Relaxed crystal structures

AuAsS (Pca21), relaxed in r2SCAN+D4:
{"group": "Pca2_1", "cell": {"a": 8.038, "b": 5.825, "c": 5.664}, "sites": [["Au", "4a", 0.0016, 0.2494, 0], ["As", "4a", 0.0978, 0.1392, 0.401], ["S", "4a", 0.0857, 0.6407, 0.1032]]}

AuSbS (Pca21), relaxed in r2SCAN+D4:
{"group": "Pca2_1", "cell": {"a": 8.438, "b": 6.081, "c": 5.873}, "sites": [["Au", "4a", 0.0026, 0.2606, 0], ["Sb", "4a", 0.1042, 0.1361, 0.4069], ["S", "4a", 0.0874, 0.6335, 0.1156]]}

AuSbSe (Pca21), relaxed in r2SCAN+rVV10:
{"group": "Pca2_1", "cell": {"a": 8.352, "b": 6.231, "c": 6.003}, "sites": [["Au", "4a", 0.0037, 0.2469, 0], ["Sb", "4a", 0.1064, 0.3674, 0.4002], ["Se", "4a", 0.1006, 0.8681, 0.1133]]}

AuAsSe (Pca21), relaxed in r2SCAN+D4:
{"group": "Pca2_1", "cell": {"a": 8.186, "b": 5.979, "c": 5.787}, "sites": [["Au", "4a", 0.0021, 0.2414, 0], ["As", "4a", 0.099, 0.1348, 0.3932], ["Se", "4a", 0.0951, 0.6387, 0.1]]}

AgAsS (Pca21), relaxed in r2SCAN+D4:
{"group": "Pca2_1", "cell": {"a": 6.33, "b": 6.292, "c": 6.094}, "sites": [["Ag", "4a", -0.001, 0.2576, 0], ["As", "4a", 0.1041, 0.1389, 0.3968], ["S", "4a", 0.0966, 0.6508, 0.0919]]}

BiAuSe (Pca21), relaxed in r2SCAN+D4:
{"group": "Pca2_1", "cell": {"a": 8.464, "b": 6.344, "c": 6.092}, "sites": [["Au", "4a", 0.0053, 0.2381, 0], ["Bi", "4a", 0.1111, 0.3689, 0.4061], ["Se", "4a", 0.1048, 0.8694, 0.1206]]}
